Relaxed surfaces of BiPd2Te2 (P63/mmc)

Miller indices refer to the conventional cell with roughly a = 4.2 Å, c = 15.9 Å. A slab's termination, or an adsorbate's site, needn't be the most stable one. Unless it was free, the lattice is the bulk crystal's, which may come from another functional.

A (0001) slab with H added as an adsorbate (6 Bi, 1 H, 12 Pd and 12 Te atoms), relaxed in RPBE with the first 21 atoms held:
31
Lattice="0 7.2572 0 -6.2849 3.6286 0 0 0 27.7479" pbc="T T F"
Te -4.19 2.419 5.645
Te 0 2.419 5.645
Te -2.095 6.048 5.645
Pd 0 0 6.84
Pd -2.095 3.629 6.84
Pd -4.19 7.257 6.84
Bi -2.095 1.21 8.378
Bi -4.19 4.838 8.378
Bi 0 4.838 8.378
Pd 0 0 9.926
Pd -2.095 3.629 9.926
Pd -4.19 7.257 9.926
Te -4.19 2.419 11.155
Te 0 2.419 11.155
Te -2.095 6.048 11.155
Te -2.095 1.21 14.093
Te -4.19 4.838 14.093
Te 0 4.838 14.093
Pd 0 0 15.322
Pd -2.095 3.629 15.322
Pd -4.19 7.257 15.322
Bi -2.102 6.044 16.761
Bi -0.022 2.419 16.913
Bi -4.201 9.657 16.913
Pd -2.11 3.684 18.379
Pd -4.15 7.217 18.379
Pd -0.09 7.205 18.398
Te -2.108 1.258 19.6
Te -6.249 8.431 19.6
H -5.277 4.21 19.715
Te -3.739 5.099 20.001

A (0001) slab with H added as an adsorbate (6 Bi, 1 H, 12 Pd and 12 Te atoms), relaxed in RPBE with the first 21 atoms held:
31
Lattice="0 7.2572 0 -6.2849 3.6286 0 0 0 27.7479" pbc="T T F"
Te -4.19 2.419 5.645
Te 0 2.419 5.645
Te -2.095 6.048 5.645
Pd 0 0 6.84
Pd -2.095 3.629 6.84
Pd -4.19 7.257 6.84
Bi -2.095 1.21 8.378
Bi -4.19 4.838 8.378
Bi 0 4.838 8.378
Pd 0 0 9.926
Pd -2.095 3.629 9.926
Pd -4.19 7.257 9.926
Te -4.19 2.419 11.155
Te 0 2.419 11.155
Te -2.095 6.048 11.155
Te -2.095 1.21 14.093
Te -4.19 4.838 14.093
Te 0 4.838 14.093
Pd 0 0 15.322
Pd -2.095 3.629 15.322
Pd -4.19 7.257 15.322
Bi -0.028 2.435 16.83
Bi -2.068 6.063 16.831
Bi -4.19 9.644 16.83
Pd -2.056 3.605 18.414
Pd -0.041 7.234 18.415
Pd -4.191 7.303 18.414
Te -4.19 4.838 19.538
Te -0.001 4.839 19.634
Te -2.095 8.466 19.634
H -4.191 4.838 21.243

A (0001) slab with H added as an adsorbate (6 Bi, 1 H, 12 Pd and 12 Te atoms), relaxed in RPBE with the first 21 atoms held:
31
Lattice="0 7.2572 0 -6.2849 3.6286 0 0 0 27.7479" pbc="T T F"
Te -4.19 2.419 5.645
Te 0 2.419 5.645
Te -2.095 6.048 5.645
Pd 0 0 6.84
Pd -2.095 3.629 6.84
Pd -4.19 7.257 6.84
Bi -2.095 1.21 8.378
Bi -4.19 4.838 8.378
Bi 0 4.838 8.378
Pd 0 0 9.926
Pd -2.095 3.629 9.926
Pd -4.19 7.257 9.926
Te -4.19 2.419 11.155
Te 0 2.419 11.155
Te -2.095 6.048 11.155
Te -2.095 1.21 14.093
Te -4.19 4.838 14.093
Te 0 4.838 14.093
Pd 0 0 15.322
Pd -2.095 3.629 15.322
Pd -4.19 7.257 15.322
Bi -6.21 6.003 16.784
Bi -2.107 6.159 16.864
Bi -4.293 9.629 16.867
Pd -2.021 3.587 18.264
Te -2.115 8.247 19.487
Te -6.098 8.601 19.487
Pd -5.774 4.051 19.688
Pd -4.292 6.611 19.685
H -5.735 5.738 20.048
Te -3.293 4.324 20.466

A (0001) slab (6 Bi, 12 Pd and 12 Te atoms), relaxed in RPBE with the first 21 atoms held:
30
Lattice="0 7.2572 0 -6.2849 3.6286 0 0 0 27.7479" pbc="T T F"
Te -4.19 2.419 5.645
Te 0 2.419 5.645
Te -2.095 6.048 5.645
Pd 0 0 6.84
Pd -2.095 3.629 6.84
Pd -4.19 7.257 6.84
Bi -2.095 1.21 8.378
Bi -4.19 4.838 8.378
Bi 0 4.838 8.378
Pd 0 0 9.926
Pd -2.095 3.629 9.926
Pd -4.19 7.257 9.926
Te -4.19 2.419 11.155
Te 0 2.419 11.155
Te -2.095 6.048 11.155
Te -2.095 1.21 14.093
Te -4.19 4.838 14.093
Te 0 4.838 14.093
Pd 0 0 15.322
Pd -2.095 3.629 15.322
Pd -4.19 7.257 15.322
Bi -0.008 2.417 16.862
Bi -2.102 6.043 16.855
Bi -4.196 9.67 16.862
Pd -2.107 3.625 18.402
Pd -4.2 7.249 18.402
Pd -0.019 7.246 18.389
Te -4.209 4.827 19.593
Te -0.009 4.833 19.596
Te -2.104 8.461 19.596
